Relaxed structures from a DFT study of the step Si2H6(g) → SiH3* + SiH3* (at neighbouring atoms of two dimers in one row (bare Ge and bare Ge)) on otherwise H-covered Si(001)-2×1

They can include metastable forms, forms that only their symmetry keeps from distorting, and reference structures, such as a clean host or a free molecule. Many lattices were held, and may come from another functional. Learned potentials proposed many of the starting structures, and made any amorphous part.

A slab (2 Ge, 52 H and 112 Si atoms), relaxed in r2SCAN+rVV10 with the first 64 atoms held:
166
Lattice="15.3748 0 0 0 15.3748 0 0 0 22" pbc="T T F"
H 1.922 0.789 4.75
H 5.766 0.789 4.75
H 9.609 0.789 4.75
H 13.453 0.789 4.75
H 1.922 3.055 4.75
H 5.766 3.055 4.75
H 9.609 3.055 4.75
H 13.453 3.055 4.75
H 1.922 4.633 4.75
H 5.766 4.633 4.75
H 9.609 4.633 4.75
H 13.453 4.633 4.75
H 1.922 6.899 4.75
H 5.766 6.899 4.75
H 9.609 6.899 4.75
H 13.453 6.899 4.75
H 1.922 8.476 4.75
H 5.766 8.476 4.75
H 9.609 8.476 4.75
H 13.453 8.476 4.75
H 1.922 10.742 4.75
H 5.766 10.742 4.75
H 9.609 10.742 4.75
H 13.453 10.742 4.75
H 1.922 12.32 4.75
H 5.766 12.32 4.75
H 9.609 12.32 4.75
H 13.453 12.32 4.75
H 1.922 14.586 4.75
H 5.766 14.586 4.75
H 9.609 14.586 4.75
H 13.453 14.586 4.75
Si 1.922 1.922 5.718
Si 5.766 1.922 5.718
Si 9.609 1.922 5.718
Si 13.453 1.922 5.718
Si 1.922 5.766 5.718
Si 5.766 5.766 5.718
Si 9.609 5.766 5.718
Si 13.453 5.766 5.718
Si 1.922 9.609 5.718
Si 5.766 9.609 5.718
Si 9.609 9.609 5.718
Si 13.453 9.609 5.718
Si 1.922 13.453 5.718
Si 5.766 13.453 5.718
Si 9.609 13.453 5.718
Si 13.453 13.453 5.718
Si 0 1.922 7.077
Si 3.844 1.922 7.077
Si 7.687 1.922 7.077
Si 11.531 1.922 7.077
Si 0 5.766 7.077
Si 3.844 5.766 7.077
Si 7.687 5.766 7.077
Si 11.531 5.766 7.077
Si 0 9.609 7.077
Si 3.844 9.609 7.077
Si 7.687 9.609 7.077
Si 11.531 9.609 7.077
Si 0 13.453 7.077
Si 3.844 13.453 7.077
Si 7.687 13.453 7.077
Si 11.531 13.453 7.077
Si 3.876 0 8.432
Si 7.655 0 8.433
Si 11.566 0.001 8.431
Si 15.343 0 8.433
Si 3.875 3.843 8.432
Si 7.656 3.844 8.434
Si 11.566 3.843 8.431
Si 15.342 3.844 8.434
Si 3.876 7.687 8.434
Si 7.655 7.688 8.434
Si 11.563 7.687 8.434
Si 15.342 7.687 8.434
Si 3.876 11.531 8.434
Si 7.655 11.531 8.435
Si 11.562 11.531 8.435
Si 15.341 11.531 8.435
Si 1.922 -0.001 9.707
Si 9.612 0.001 9.703
Si 1.922 3.844 9.707
Si 9.614 3.843 9.703
Si 1.922 7.687 9.707
Si 9.609 7.689 9.708
Si 1.922 11.53 9.707
Si 9.609 11.531 9.711
Si 5.764 0.001 9.872
Si 13.454 0.001 9.872
Si 5.763 3.842 9.871
Si 13.453 3.844 9.875
Si 5.765 7.687 9.875
Si 13.452 7.686 9.874
Si 5.765 11.532 9.875
Si 13.451 11.531 9.876
Si 1.922 1.921 11.021
Si 9.611 1.922 11.017
Si 1.922 5.765 11.022
Si 9.613 5.764 11.016
Si 1.921 9.608 11.022
Si 9.606 9.609 11.027
Si 1.922 13.452 11.021
Si 9.61 13.458 11.02
Si 5.763 1.922 11.273
Si 13.452 1.921 11.276
Si 5.762 5.762 11.272
Si 13.45 5.765 11.277
Si 5.761 9.61 11.278
Si 13.45 9.606 11.276
Si 5.763 13.455 11.275
Si 13.453 13.456 11.273
Si 0.11 1.921 12.514
Si 3.734 1.921 12.514
Si 7.796 1.923 12.505
Si 11.42 1.921 12.514
Si 7.798 5.744 12.493
Si 0.109 5.764 12.514
Si 3.734 5.765 12.516
Si 11.418 5.765 12.518
Si 0.107 9.608 12.513
Si 3.732 9.609 12.518
Si 7.792 9.606 12.508
Si 11.419 9.604 12.521
Si 0.109 13.454 12.513
Si 3.733 13.452 12.516
Si 7.796 13.479 12.502
Si 11.423 13.46 12.512
Si 0.718 0 13.732
Si 3.125 0 13.732
Si 8.401 0.013 13.729
Si 10.809 0.003 13.734
Si 0.718 3.843 13.732
Si 3.126 3.843 13.733
Si 8.401 3.837 13.724
Si 10.808 3.841 13.732
Si 0.716 7.686 13.731
Si 3.123 7.686 13.734
Si 10.826 7.683 13.75
Si 0.714 11.531 13.73
Si 3.121 11.531 13.734
Si 10.839 11.536 13.728
Ge 8.373 7.673 13.793
Ge 8.389 11.542 13.784
H 0.183 -0.001 15.125
H 3.66 0 15.126
H 7.858 0.018 15.119
H 11.343 0.003 15.128
H 0.183 3.843 15.125
H 3.66 3.842 15.127
H 7.862 3.84 15.116
H 11.34 3.841 15.127
H 0.181 7.686 15.125
H 3.652 7.685 15.13
H 11.372 7.682 15.138
H 0.179 11.531 15.123
H 3.648 11.53 15.131
H 11.376 11.538 15.121
Si 7.293 7.596 15.915
H 6.562 6.308 16.034
H 6.308 8.705 15.998
Si 7.7 11.665 16.05
H 6.221 11.624 16.177
H 8.204 12.941 16.618
H 8.291 10.54 16.817
H 8.257 7.715 17.036

A slab (2 Ge, 52 H and 112 Si atoms), relaxed in rev-vdW-DF2 with the first 64 atoms held:
166
Lattice="15.3748 0 0 0 15.3748 0 0 0 22" pbc="T T F"
H 1.922 0.789 4.75
H 5.766 0.789 4.75
H 9.609 0.789 4.75
H 13.453 0.789 4.75
H 1.922 3.055 4.75
H 5.766 3.055 4.75
H 9.609 3.055 4.75
H 13.453 3.055 4.75
H 1.922 4.633 4.75
H 5.766 4.633 4.75
H 9.609 4.633 4.75
H 13.453 4.633 4.75
H 1.922 6.899 4.75
H 5.766 6.899 4.75
H 9.609 6.899 4.75
H 13.453 6.899 4.75
H 1.922 8.476 4.75
H 5.766 8.476 4.75
H 9.609 8.476 4.75
H 13.453 8.476 4.75
H 1.922 10.742 4.75
H 5.766 10.742 4.75
H 9.609 10.742 4.75
H 13.453 10.742 4.75
H 1.922 12.32 4.75
H 5.766 12.32 4.75
H 9.609 12.32 4.75
H 13.453 12.32 4.75
H 1.922 14.586 4.75
H 5.766 14.586 4.75
H 9.609 14.586 4.75
H 13.453 14.586 4.75
Si 1.922 1.922 5.718
Si 5.766 1.922 5.718
Si 9.609 1.922 5.718
Si 13.453 1.922 5.718
Si 1.922 5.766 5.718
Si 5.766 5.766 5.718
Si 9.609 5.766 5.718
Si 13.453 5.766 5.718
Si 1.922 9.609 5.718
Si 5.766 9.609 5.718
Si 9.609 9.609 5.718
Si 13.453 9.609 5.718
Si 1.922 13.453 5.718
Si 5.766 13.453 5.718
Si 9.609 13.453 5.718
Si 13.453 13.453 5.718
Si 0 1.922 7.077
Si 3.844 1.922 7.077
Si 7.687 1.922 7.077
Si 11.531 1.922 7.077
Si 0 5.766 7.077
Si 3.844 5.766 7.077
Si 7.687 5.766 7.077
Si 11.531 5.766 7.077
Si 0 9.609 7.077
Si 3.844 9.609 7.077
Si 7.687 9.609 7.077
Si 11.531 9.609 7.077
Si 0 13.453 7.077
Si 3.844 13.453 7.077
Si 7.687 13.453 7.077
Si 11.531 13.453 7.077
Si 3.876 0 8.443
Si 7.656 0 8.444
Si 11.567 0.001 8.442
Si 15.344 0.001 8.444
Si 3.875 3.843 8.442
Si 7.656 3.844 8.444
Si 11.568 3.843 8.441
Si 15.342 3.844 8.445
Si 3.876 7.687 8.445
Si 7.655 7.688 8.445
Si 11.563 7.687 8.445
Si 15.342 7.687 8.445
Si 3.876 11.531 8.445
Si 7.656 11.531 8.446
Si 11.562 11.531 8.446
Si 15.341 11.531 8.445
Si 1.923 0 9.729
Si 9.613 0.001 9.723
Si 1.922 3.844 9.729
Si 9.615 3.842 9.722
Si 1.922 7.687 9.729
Si 9.609 7.69 9.73
Si 1.921 11.531 9.729
Si 9.609 11.531 9.734
Si 5.764 0 9.89
Si 13.455 0.002 9.89
Si 5.763 3.842 9.888
Si 13.453 3.843 9.894
Si 5.765 7.688 9.894
Si 13.452 7.685 9.893
Si 5.765 11.532 9.894
Si 13.451 11.531 9.895
Si 9.612 1.922 11.047
Si 9.614 5.763 11.046
Si 1.923 1.922 11.054
Si 1.921 5.765 11.055
Si 1.92 9.609 11.055
Si 9.606 9.609 11.063
Si 1.922 13.453 11.054
Si 9.612 13.458 11.051
Si 5.763 1.922 11.298
Si 13.453 1.922 11.303
Si 5.761 5.762 11.297
Si 13.45 5.764 11.304
Si 5.759 9.61 11.305
Si 13.449 9.606 11.303
Si 5.762 13.455 11.301
Si 13.454 13.457 11.299
Si 7.794 1.923 12.542
Si 7.795 5.74 12.528
Si 7.794 13.479 12.541
Si 0.108 1.922 12.554
Si 3.738 1.922 12.554
Si 11.423 1.922 12.553
Si 0.105 5.764 12.554
Si 3.736 5.765 12.556
Si 11.421 5.764 12.558
Si 0.103 9.608 12.554
Si 3.733 9.609 12.559
Si 7.787 9.606 12.55
Si 11.423 9.604 12.562
Si 0.106 13.454 12.553
Si 3.736 13.452 12.557
Si 11.427 13.46 12.551
Si 0.714 0 13.785
Si 3.131 0 13.786
Si 8.397 0.014 13.78
Si 10.814 0.003 13.786
Si 0.714 3.843 13.785
Si 3.131 3.843 13.786
Si 8.396 3.835 13.775
Si 10.812 3.84 13.784
Si 0.709 7.686 13.785
Si 3.125 7.686 13.787
Ge 8.366 7.668 13.848
Si 10.833 7.681 13.802
Si 0.708 11.531 13.784
Si 3.124 11.531 13.788
Ge 8.385 11.544 13.843
Si 10.849 11.536 13.782
H 0.167 -0.001 15.188
H 3.678 0.001 15.189
H 7.843 0.02 15.179
H 11.359 0.004 15.19
H 0.167 3.842 15.188
H 3.679 3.845 15.189
H 7.845 3.837 15.176
H 11.355 3.841 15.188
H 0.163 7.686 15.188
H 3.666 7.685 15.192
H 11.39 7.679 15.201
H 0.161 11.531 15.186
H 3.665 11.531 15.193
H 11.401 11.541 15.184
Si 7.27 7.573 15.978
H 6.554 6.264 16.095
H 6.259 8.675 16.054
Si 7.669 11.68 16.117
H 6.177 11.631 16.223
H 8.162 12.974 16.683
H 8.261 10.555 16.904
H 8.235 7.711 17.111

A slab (2 Ge, 52 H and 112 Si atoms), relaxed in PBEsol with the first 64 atoms held:
166
Lattice="15.3748 0 0 0 15.3748 0 0 0 22" pbc="T T F"
H 1.922 0.789 4.75
H 5.766 0.789 4.75
H 9.609 0.789 4.75
H 13.453 0.789 4.75
H 1.922 3.055 4.75
H 5.766 3.055 4.75
H 9.609 3.055 4.75
H 13.453 3.055 4.75
H 1.922 4.633 4.75
H 5.766 4.633 4.75
H 9.609 4.633 4.75
H 13.453 4.633 4.75
H 1.922 6.899 4.75
H 5.766 6.899 4.75
H 9.609 6.899 4.75
H 13.453 6.899 4.75
H 1.922 8.476 4.75
H 5.766 8.476 4.75
H 9.609 8.476 4.75
H 13.453 8.476 4.75
H 1.922 10.742 4.75
H 5.766 10.742 4.75
H 9.609 10.742 4.75
H 13.453 10.742 4.75
H 1.922 12.32 4.75
H 5.766 12.32 4.75
H 9.609 12.32 4.75
H 13.453 12.32 4.75
H 1.922 14.586 4.75
H 5.766 14.586 4.75
H 9.609 14.586 4.75
H 13.453 14.586 4.75
Si 1.922 1.922 5.718
Si 5.766 1.922 5.718
Si 9.609 1.922 5.718
Si 13.453 1.922 5.718
Si 1.922 5.766 5.718
Si 5.766 5.766 5.718
Si 9.609 5.766 5.718
Si 13.453 5.766 5.718
Si 1.922 9.609 5.718
Si 5.766 9.609 5.718
Si 9.609 9.609 5.718
Si 13.453 9.609 5.718
Si 1.922 13.453 5.718
Si 5.766 13.453 5.718
Si 9.609 13.453 5.718
Si 13.453 13.453 5.718
Si 0 1.922 7.077
Si 3.844 1.922 7.077
Si 7.687 1.922 7.077
Si 11.531 1.922 7.077
Si 0 5.766 7.077
Si 3.844 5.766 7.077
Si 7.687 5.766 7.077
Si 11.531 5.766 7.077
Si 0 9.609 7.077
Si 3.844 9.609 7.077
Si 7.687 9.609 7.077
Si 11.531 9.609 7.077
Si 0 13.453 7.077
Si 3.844 13.453 7.077
Si 7.687 13.453 7.077
Si 11.531 13.453 7.077
Si 3.878 0 8.432
Si 7.653 0 8.433
Si 11.567 0.001 8.431
Si 15.341 0 8.432
Si 3.877 3.843 8.431
Si 7.653 3.844 8.433
Si 11.568 3.843 8.431
Si 15.339 3.844 8.433
Si 3.878 7.687 8.433
Si 7.653 7.688 8.433
Si 11.565 7.687 8.433
Si 15.339 7.687 8.433
Si 3.878 11.531 8.433
Si 7.653 11.531 8.434
Si 11.565 11.531 8.434
Si 15.339 11.531 8.434
Si 1.922 0 9.705
Si 9.612 0.001 9.702
Si 1.921 3.844 9.705
Si 9.613 3.842 9.701
Si 1.921 7.687 9.705
Si 9.608 7.689 9.706
Si 1.921 11.531 9.705
Si 9.609 11.531 9.709
Si 5.764 0 9.873
Si 13.454 0.001 9.873
Si 5.763 3.842 9.871
Si 13.452 3.844 9.875
Si 5.765 7.687 9.875
Si 13.452 7.686 9.875
Si 5.766 11.532 9.876
Si 13.451 11.53 9.877
Si 1.921 1.922 11.02
Si 9.61 1.922 11.018
Si 1.92 5.765 11.021
Si 9.612 5.764 11.015
Si 1.92 9.609 11.021
Si 9.606 9.609 11.027
Si 1.921 13.453 11.021
Si 9.61 13.457 11.02
Si 5.763 1.922 11.272
Si 13.452 1.922 11.274
Si 5.761 5.762 11.27
Si 13.45 5.766 11.276
Si 5.761 9.61 11.276
Si 13.449 9.606 11.276
Si 5.763 13.455 11.273
Si 13.453 13.456 11.272
Si 0.108 1.922 12.511
Si 3.734 1.922 12.511
Si 7.794 1.922 12.504
Si 11.421 1.922 12.51
Si 7.796 5.743 12.49
Si 0.107 5.765 12.511
Si 3.733 5.765 12.511
Si 11.418 5.764 12.515
Si 0.106 9.608 12.511
Si 3.732 9.609 12.513
Si 7.791 9.605 12.507
Si 11.42 9.604 12.519
Si 0.108 13.453 12.51
Si 3.734 13.453 12.512
Si 7.795 13.477 12.501
Si 11.424 13.459 12.51
Si 0.721 0 13.725
Si 3.12 0 13.725
Si 8.406 0.012 13.723
Si 10.806 0.003 13.726
Si 0.721 3.843 13.725
Si 3.121 3.843 13.725
Si 8.404 3.837 13.718
Si 10.803 3.841 13.724
Si 0.72 7.686 13.725
Si 3.12 7.686 13.725
Si 10.819 7.682 13.741
Si 0.719 11.531 13.724
Si 3.119 11.531 13.726
Si 10.832 11.536 13.722
Ge 8.375 7.671 13.79
Ge 8.389 11.541 13.783
H 0.187 0 15.133
H 3.654 0.001 15.134
H 7.868 0.012 15.13
H 11.34 0.004 15.135
H 0.187 3.843 15.133
H 3.654 3.844 15.134
H 7.865 3.843 15.125
H 11.335 3.841 15.134
H 0.187 7.686 15.134
H 3.655 7.687 15.134
H 11.366 7.68 15.145
H 0.185 11.531 15.133
H 3.653 11.531 15.135
H 11.373 11.539 15.129
Si 7.327 7.603 15.93
H 6.313 8.706 16.015
Si 7.689 11.65 16.05
H 6.616 6.29 16.077
H 6.195 11.597 16.165
H 8.181 12.942 16.63
H 8.286 10.515 16.826
H 8.312 7.755 17.048
